Relaxed surfaces of CrVO3 (R-3)

Miller indices refer to the conventional cell with roughly a = 5.0 Å, c = 13.8 Å. A slab's termination, or an adsorbate's site, needn't be the most stable one. Unless it was free, the lattice is the bulk crystal's, which may come from another functional.

A (01-12) slab with OH added as an adsorbate (8 Cr, 1 H, 25 O and 8 V atoms, net moment 1 μB), relaxed in r2SCAN+U with the first 12 atoms held:
42
Lattice="4.9907 0 0 0 10.8628 0 0 0 20.4849" pbc="T T F"
O 1.662 0.402 6.097
O 0.846 3.1 6.122
O 1.665 5.835 6.094
O 0.848 8.533 6.116
V 2.346 4.071 6.532
V 2.343 9.501 6.537
Cr 0.093 1.357 6.604
Cr 0.096 6.789 6.601
O 3.451 2.481 7.056
O 4.022 5.224 7.086
O 3.452 7.914 7.059
O 4.017 10.655 7.083
Cr 2.504 0.902 7.822
V 4.979 3.655 7.841
Cr 2.503 6.332 7.84
V 0.01 9.075 7.84
O 0.802 1.775 8.333
O 1.706 4.544 8.334
O 0.778 7.191 8.33
O 1.709 9.973 8.339
O 3.305 0.892 9.631
O 4.198 3.678 9.653
O 3.224 6.359 9.676
O 4.208 9.06 9.651
V 0.022 1.78 10.147
Cr 2.497 4.564 10.146
V 4.981 7.183 10.143
Cr 2.518 9.95 10.154
O 1.581 8.361 10.834
O 0.997 0.203 10.889
O 1.552 2.953 10.917
O 0.946 5.648 10.85
V 2.665 1.357 11.44
Cr 4.921 4.076 11.378
Cr 4.944 9.488 11.373
V 2.6 6.813 11.67
O 3.353 5.056 11.836
O 4.156 2.333 11.864
O 4.234 7.722 11.883
O 3.365 10.448 11.861
H 0.766 7.182 13.097
O 1.728 7.048 13.186

A (01-12) slab with O added as an adsorbate (8 Cr, 25 O and 8 V atoms, net moment 2 μB), relaxed in r2SCAN+U with the first 12 atoms held:
41
Lattice="4.9907 0 0 0 10.8628 0 0 0 20.4849" pbc="T T F"
O 1.662 0.402 6.097
O 0.846 3.1 6.122
O 1.665 5.835 6.094
O 0.848 8.533 6.116
V 2.346 4.071 6.532
V 2.343 9.501 6.537
Cr 0.093 1.357 6.604
Cr 0.096 6.789 6.601
O 3.451 2.481 7.056
O 4.022 5.224 7.086
O 3.452 7.914 7.059
O 4.017 10.655 7.083
Cr 2.51 0.903 7.822
V 4.983 3.651 7.839
Cr 2.5 6.33 7.83
V 4.985 9.087 7.845
O 0.79 1.773 8.332
O 1.707 4.538 8.344
O 0.793 7.2 8.338
O 1.702 9.981 8.339
O 3.326 0.891 9.572
O 4.2 3.659 9.655
O 3.27 6.318 9.655
O 4.197 9.116 9.662
V 4.91 1.753 10.12
V 0.005 7.217 10.15
Cr 2.473 4.512 10.177
Cr 2.497 10.031 10.153
O 0.974 0.261 10.897
O 1.493 2.904 10.904
O 0.947 5.632 10.901
O 1.521 8.418 10.93
Cr 4.876 4.068 11.407
Cr 4.895 9.536 11.395
V 2.619 6.809 11.46
O 4.072 2.272 11.79
V 2.473 1.393 11.885
O 3.308 5.027 11.888
O 4.128 7.79 11.851
O 3.295 10.515 11.857
O 1.924 1.595 13.342

A (01-12) slab with O2H added as an adsorbate (8 Cr, 1 H, 26 O and 8 V atoms, net moment 1 μB), relaxed in r2SCAN+U with the first 12 atoms held:
43
Lattice="4.9907 0 0 0 10.8628 0 0 0 20.4849" pbc="T T F"
O 1.662 0.402 6.097
O 0.846 3.1 6.122
O 1.665 5.835 6.094
O 0.848 8.533 6.116
V 2.346 4.071 6.532
V 2.343 9.501 6.537
Cr 0.093 1.357 6.604
Cr 0.096 6.789 6.601
O 3.451 2.481 7.056
O 4.022 5.224 7.086
O 3.452 7.914 7.059
O 4.017 10.655 7.083
Cr 2.504 0.904 7.82
V 4.982 3.658 7.842
V 0.013 9.07 7.839
Cr 2.509 6.329 7.851
O 0.803 1.773 8.331
O 1.705 4.548 8.335
O 0.778 7.189 8.326
O 1.707 9.972 8.338
O 3.299 0.892 9.631
O 4.202 3.679 9.65
O 4.201 9.067 9.648
O 3.222 6.357 9.698
V 0.023 1.78 10.142
V 0.005 7.199 10.131
Cr 2.504 4.573 10.155
Cr 2.515 9.953 10.151
O 1.587 8.358 10.843
O 0.989 0.2 10.883
O 1.551 2.948 10.911
O 0.937 5.673 10.878
V 2.663 1.368 11.439
Cr 4.923 4.078 11.377
Cr 4.927 9.502 11.368
V 2.535 6.819 11.727
O 3.348 5.012 11.828
O 4.162 2.327 11.857
O 4.185 7.731 11.886
O 3.355 10.45 11.862
H 0.504 7.384 13.051
O 2.061 6.268 13.402
O 1.436 7.559 13.371

A (01-12) slab with O2H added as an adsorbate (8 Cr, 1 H, 26 O and 8 V atoms, net moment 1 μB), relaxed in r2SCAN+U with the first 12 atoms held:
43
Lattice="4.9907 0 0 0 10.8628 0 0 0 20.4849" pbc="T T F"
O 1.662 0.402 6.097
O 0.846 3.1 6.122
O 1.665 5.835 6.094
O 0.848 8.533 6.116
V 2.346 4.071 6.532
V 2.343 9.501 6.537
Cr 0.093 1.357 6.604
Cr 0.096 6.789 6.601
O 3.451 2.481 7.056
O 4.022 5.224 7.086
O 3.452 7.914 7.059
O 4.017 10.655 7.083
Cr 2.5 0.903 7.823
V 4.979 3.656 7.842
Cr 2.513 6.328 7.84
V 0.009 9.076 7.843
O 0.796 1.772 8.336
O 1.703 4.545 8.334
O 0.792 7.199 8.327
O 1.708 9.971 8.342
O 3.285 0.896 9.638
O 4.206 9.083 9.65
O 4.185 3.674 9.65
O 3.25 6.334 9.657
V 0.007 1.787 10.148
Cr 2.488 4.57 10.149
V 0.02 7.192 10.126
Cr 2.508 9.959 10.165
O 0.977 0.21 10.893
O 1.523 2.967 10.921
O 0.932 5.664 10.851
O 1.552 8.384 10.92
V 2.64 1.376 11.446
Cr 4.888 4.094 11.378
Cr 4.923 9.509 11.383
V 2.621 6.829 11.659
O 4.138 7.752 11.827
O 4.135 2.344 11.862
O 3.292 5.039 11.871
O 3.346 10.47 11.872
O 1.887 6.98 13.294
O 2.597 6.375 14.396
H 1.925 6.477 15.085

A (01-12) slab with O2H added as an adsorbate (8 Cr, 1 H, 26 O and 8 V atoms, net moment 1 μB), relaxed in r2SCAN+U with the first 12 atoms held:
43
Lattice="4.9907 0 0 0 10.8628 0 0 0 20.4849" pbc="T T F"
O 1.662 0.402 6.097
O 0.846 3.1 6.122
O 1.665 5.835 6.094
O 0.848 8.533 6.116
V 2.346 4.071 6.532
V 2.343 9.501 6.537
Cr 0.093 1.357 6.604
Cr 0.096 6.789 6.601
O 3.451 2.481 7.056
O 4.022 5.224 7.086
O 3.452 7.914 7.059
O 4.017 10.655 7.083
Cr 2.502 0.901 7.819
V 4.975 3.656 7.838
Cr 2.502 6.332 7.846
V 0.009 9.077 7.835
O 0.803 1.776 8.332
O 1.699 4.549 8.334
O 0.775 7.187 8.337
O 1.71 9.972 8.337
O 3.307 0.885 9.626
O 4.187 3.673 9.646
O 4.215 9.062 9.639
O 3.228 6.35 9.695
V 0.018 1.779 10.144
Cr 2.484 4.562 10.147
Cr 2.527 9.941 10.148
V 0.002 7.174 10.156
O 1.586 8.346 10.821
O 1.01 0.205 10.886
O 1.545 2.947 10.913
O 0.934 5.645 10.896
V 2.667 1.353 11.427
Cr 4.905 4.069 11.369
Cr 4.961 9.494 11.353
V 2.641 6.819 11.697
O 3.32 5.019 11.838
O 4.153 2.323 11.867
O 4.227 7.762 11.851
O 3.377 10.444 11.854
O 1.765 7.509 13.174
O 2.754 6.71 13.853
H 3.467 7.355 14.018

A (01-12) slab with O2H added as an adsorbate (8 Cr, 1 H, 26 O and 8 V atoms, net moment 1 μB), relaxed in r2SCAN+U with the first 12 atoms held:
43
Lattice="4.9907 0 0 0 10.8628 0 0 0 20.4849" pbc="T T F"
O 1.662 0.402 6.097
O 0.846 3.1 6.122
O 1.665 5.835 6.094
O 0.848 8.533 6.116
V 2.346 4.071 6.532
V 2.343 9.501 6.537
Cr 0.093 1.357 6.604
Cr 0.096 6.789 6.601
O 3.451 2.481 7.056
O 4.022 5.224 7.086
O 3.452 7.914 7.059
O 4.017 10.655 7.083
Cr 2.503 0.904 7.833
Cr 2.506 6.331 7.826
V 0.007 9.079 7.845
V 4.984 3.649 7.856
O 0.796 1.767 8.338
O 1.722 4.531 8.318
O 0.792 7.214 8.32
O 1.705 9.973 8.346
O 3.289 0.894 9.658
O 4.234 3.661 9.675
O 3.228 6.36 9.653
O 4.187 9.079 9.654
Cr 2.533 4.53 10.109
V 4.982 7.2 10.112
V 0.026 1.797 10.165
Cr 2.485 9.964 10.18
O 0.943 5.646 10.659
O 0.963 0.202 10.904
O 1.576 2.96 10.918
O 1.501 8.388 10.929
Cr 4.89 9.506 11.395
V 2.681 1.377 11.481
Cr 0.022 4.14 11.457
V 2.573 6.773 11.576
O 4.039 7.726 11.841
O 4.18 2.342 11.884
O 3.327 5 11.852
O 3.32 10.456 11.897
H 2.089 4.617 12.91
O 1.434 6.376 13.011
O 1.168 4.94 13.142

A (01-12) slab with OH added as an adsorbate (8 Cr, 1 H, 25 O and 8 V atoms, net moment 1 μB), relaxed in r2SCAN+U with the first 12 atoms held:
42
Lattice="4.9907 0 0 0 10.8628 0 0 0 20.4849" pbc="T T F"
O 1.662 0.402 6.097
O 0.846 3.1 6.122
O 1.665 5.835 6.094
O 0.848 8.533 6.116
V 2.346 4.071 6.532
V 2.343 9.501 6.537
Cr 0.093 1.357 6.604
Cr 0.096 6.789 6.601
O 3.451 2.481 7.056
O 4.022 5.224 7.086
O 3.452 7.914 7.059
O 4.017 10.655 7.083
Cr 2.503 0.902 7.809
Cr 2.503 6.337 7.829
V 4.976 9.085 7.839
V 0.004 3.646 7.885
O 0.798 1.773 8.339
O 1.705 4.544 8.331
O 0.801 7.216 8.328
O 1.699 9.985 8.335
O 3.303 0.915 9.616
O 4.2 3.658 9.613
O 3.296 6.344 9.635
O 4.191 9.119 9.639
V 0.005 1.877 10.139
V 0.02 7.216 10.15
Cr 2.487 9.98 10.148
Cr 2.54 4.55 10.154
O 1.589 2.941 10.849
O 0.969 0.295 10.896
O 1.013 5.675 10.857
O 1.537 8.425 10.911
V 2.716 1.41 11.383
Cr 4.907 9.543 11.364
V 2.645 6.807 11.465
Cr 0.045 4.137 11.624
O 4.155 7.809 11.838
O 3.318 10.493 11.843
O 4.14 2.313 11.881
O 3.337 5.043 11.859
H 1.719 4.426 13.236
O 0.76 4.306 13.288

A (01-12) slab (8 Cr, 24 O and 8 V atoms, net moment 2 μB), relaxed in r2SCAN+U with the first 12 atoms held:
40
Lattice="4.9907 0 0 0 10.8628 0 0 0 20.4849" pbc="T T F"
O 1.662 0.402 6.097
O 0.846 3.1 6.122
O 1.665 5.835 6.094
O 0.848 8.533 6.116
V 2.346 4.071 6.532
V 2.343 9.501 6.537
Cr 0.093 1.357 6.604
Cr 0.096 6.789 6.601
O 3.451 2.481 7.056
O 4.022 5.224 7.086
O 3.452 7.914 7.059
O 4.017 10.655 7.083
Cr 2.501 0.906 7.809
Cr 2.496 6.337 7.828
V 4.971 9.088 7.839
V 4.977 3.649 7.881
O 0.803 1.788 8.337
O 1.683 4.554 8.346
O 0.8 7.218 8.33
O 1.7 9.989 8.337
O 4.121 3.631 9.509
O 3.309 0.926 9.612
O 3.307 6.349 9.633
O 4.194 9.136 9.643
V 4.987 1.908 10.136
Cr 2.49 10.003 10.15
Cr 2.529 4.569 10.174
V 0.02 7.249 10.153
O 0.984 0.317 10.904
O 1.584 2.974 10.903
O 1.032 5.717 10.927
O 1.546 8.445 10.909
V 2.715 1.427 11.374
V 2.671 6.833 11.446
Cr 4.916 9.568 11.362
Cr 0.028 4.152 11.62
O 4.145 2.35 11.889
O 3.338 5.091 11.89
O 4.161 7.837 11.864
O 3.332 10.519 11.851

A (01-12) slab with O added as an adsorbate (8 Cr, 25 O and 8 V atoms), relaxed in r2SCAN+U with the first 12 atoms held:
41
Lattice="4.9907 0 0 0 10.8628 0 0 0 20.4849" pbc="T T F"
O 1.662 0.402 6.097
O 0.846 3.1 6.122
O 1.665 5.835 6.094
O 0.848 8.533 6.116
V 2.346 4.071 6.532
V 2.343 9.501 6.537
Cr 0.093 1.357 6.604
Cr 0.096 6.789 6.601
O 3.451 2.481 7.056
O 4.022 5.224 7.086
O 3.452 7.914 7.059
O 4.017 10.655 7.083
Cr 2.51 0.906 7.818
Cr 2.495 6.336 7.828
V 4.983 9.087 7.84
V 4.975 3.649 7.883
O 0.805 1.784 8.331
O 1.687 4.549 8.332
O 0.792 7.206 8.336
O 1.703 9.986 8.338
O 4.15 3.645 9.532
O 3.347 0.907 9.619
O 3.265 6.34 9.644
O 4.189 9.099 9.635
V 0.027 1.933 10.147
Cr 2.516 4.52 10.147
V 0.003 7.188 10.159
Cr 2.496 9.998 10.151
O 1.648 2.887 10.791
O 0.986 0.296 10.891
O 0.946 5.613 10.915
O 1.53 8.42 10.904
Cr 4.907 9.552 11.35
V 2.738 1.43 11.383
V 2.596 6.83 11.45
O 4.202 2.407 11.847
O 4.138 7.795 11.827
O 3.294 5.043 11.865
O 3.337 10.498 11.85
Cr 4.955 4.269 11.999
O 0.594 4.327 13.434

A (01-12) slab with O added as an adsorbate (8 Cr, 25 O and 8 V atoms, net moment 2 μB), relaxed in r2SCAN+U with the first 12 atoms held:
41
Lattice="4.9907 0 0 0 10.8628 0 0 0 20.4849" pbc="T T F"
O 1.662 0.402 6.097
O 0.846 3.1 6.122
O 1.665 5.835 6.094
O 0.848 8.533 6.116
V 2.346 4.071 6.532
V 2.343 9.501 6.537
Cr 0.093 1.357 6.604
Cr 0.096 6.789 6.601
O 3.451 2.481 7.056
O 4.022 5.224 7.086
O 3.452 7.914 7.059
O 4.017 10.655 7.083
Cr 2.506 0.907 7.828
Cr 2.5 6.327 7.817
V 4.985 9.085 7.843
V 4.975 3.649 7.866
O 0.795 1.761 8.328
O 1.697 4.543 8.34
O 0.796 7.198 8.345
O 1.707 9.977 8.345
O 4.163 3.615 9.561
O 3.291 6.334 9.635
O 3.262 0.929 9.663
O 4.19 9.091 9.652
V 0.014 1.866 10.124
Cr 2.539 4.507 10.13
V 0.018 7.179 10.168
Cr 2.49 9.998 10.161
O 0.938 0.251 10.883
O 1.496 3.018 10.945
O 0.966 5.596 10.927
O 1.533 8.381 10.921
V 2.626 6.797 11.434
Cr 4.878 9.529 11.381
V 2.58 1.39 11.479
O 4.144 2.415 11.824
Cr 0.046 4.108 11.846
O 3.423 4.998 11.815
O 4.134 7.763 11.848
O 3.317 10.49 11.891
O 0.571 4.242 13.299

A (01-12) slab (8 Cr, 24 O and 8 V atoms), relaxed in r2SCAN+U with the first 12 atoms held:
40
Lattice="4.9907 0 0 0 10.8628 0 0 0 20.4849" pbc="T T F"
O 1.662 0.402 6.097
O 0.846 3.1 6.122
O 1.665 5.835 6.094
O 0.848 8.533 6.116
V 2.346 4.071 6.532
V 2.343 9.501 6.537
Cr 0.093 1.357 6.604
Cr 0.096 6.789 6.601
O 3.451 2.481 7.056
O 4.022 5.224 7.086
O 3.452 7.914 7.059
O 4.017 10.655 7.083
Cr 2.496 0.901 7.822
V 4.975 3.655 7.841
Cr 2.498 6.331 7.824
V 4.978 9.085 7.839
O 0.795 1.774 8.335
O 1.703 4.544 8.34
O 0.796 7.204 8.334
O 1.701 9.976 8.342
O 3.28 0.894 9.641
O 4.187 3.667 9.649
O 3.278 6.326 9.643
O 4.186 9.095 9.646
V 0.005 1.784 10.143
V 0.006 7.213 10.142
Cr 2.484 4.538 10.16
Cr 2.486 9.968 10.161
O 0.963 0.213 10.897
O 1.53 2.955 10.926
O 0.96 5.645 10.896
O 1.531 8.388 10.927
V 2.636 1.367 11.449
Cr 4.886 4.081 11.382
Cr 4.888 9.51 11.378
V 2.634 6.799 11.451
O 4.136 2.335 11.863
O 3.317 5.034 11.888
O 4.136 7.768 11.859
O 3.319 10.465 11.887

A (01-12) slab with O2H added as an adsorbate (8 Cr, 1 H, 26 O and 8 V atoms, net moment 1 μB), relaxed in r2SCAN+U with the first 12 atoms held:
43
Lattice="4.9907 0 0 0 10.8628 0 0 0 20.4849" pbc="T T F"
O 1.662 0.402 6.097
O 0.846 3.1 6.122
O 1.665 5.835 6.094
O 0.848 8.533 6.116
V 2.346 4.071 6.532
V 2.343 9.501 6.537
Cr 0.093 1.357 6.604
Cr 0.096 6.789 6.601
O 3.451 2.481 7.056
O 4.022 5.224 7.086
O 3.452 7.914 7.059
O 4.017 10.655 7.083
Cr 2.499 0.912 7.827
Cr 2.503 6.325 7.82
V 4.972 3.655 7.854
V 0.009 9.08 7.866
O 0.797 1.782 8.337
O 1.702 4.55 8.338
O 0.792 7.196 8.323
O 1.705 9.989 8.329
O 3.313 0.916 9.635
O 3.271 6.344 9.638
O 4.204 9.09 9.584
O 4.186 3.692 9.663
V 4.955 7.256 10.093
Cr 2.565 9.987 10.136
V 0.028 1.799 10.176
Cr 2.472 4.572 10.177
O 1.57 8.362 10.694
O 1.055 0.235 10.902
O 1.537 2.985 10.935
O 0.928 5.717 10.886
Cr 4.882 4.129 11.391
V 2.676 1.358 11.465
V 2.648 6.921 11.48
Cr 0.118 9.487 11.553
O 4.198 7.741 11.824
O 3.419 10.436 11.843
O 4.154 2.368 11.877
O 3.287 5.088 11.868
O 0.935 9.28 13.223
O 1.973 8.241 13.265
H 2.753 8.825 13.279

A (01-12) slab with O2H added as an adsorbate (8 Cr, 1 H, 26 O and 8 V atoms, net moment 0.9 μB), relaxed in r2SCAN+U with the first 12 atoms held:
43
Lattice="4.9907 0 0 0 10.8628 0 0 0 20.4849" pbc="T T F"
O 1.662 0.402 6.097
O 0.846 3.1 6.122
O 1.665 5.835 6.094
O 0.848 8.533 6.116
V 2.346 4.071 6.532
V 2.343 9.501 6.537
Cr 0.093 1.357 6.604
Cr 0.096 6.789 6.601
O 3.451 2.481 7.056
O 4.022 5.224 7.086
O 3.452 7.914 7.059
O 4.017 10.655 7.083
Cr 2.495 0.912 7.825
V 4.964 3.656 7.847
Cr 2.506 6.33 7.818
V 0.01 9.074 7.874
O 0.792 1.8 8.323
O 1.701 4.554 8.341
O 0.801 7.201 8.343
O 1.714 9.965 8.316
O 3.286 0.933 9.619
O 3.307 6.352 9.636
O 4.23 9.08 9.629
O 4.171 3.691 9.663
V 4.955 1.802 10.131
Cr 2.556 9.972 10.119
Cr 2.464 4.555 10.171
V 0.025 7.299 10.154
O 0.997 0.22 10.681
O 1.504 2.991 10.92
O 0.958 5.716 10.912
O 1.609 8.377 10.874
Cr 4.879 4.098 11.392
V 2.746 6.866 11.411
V 2.547 1.345 11.504
Cr 0.061 9.675 11.581
O 3.358 10.484 11.799
O 4.139 2.328 11.9
O 3.303 5.071 11.87
O 4.185 7.768 11.898
H 0.389 1.347 13.006
O 1.241 0.873 13.144
O 0.816 10.332 13.184
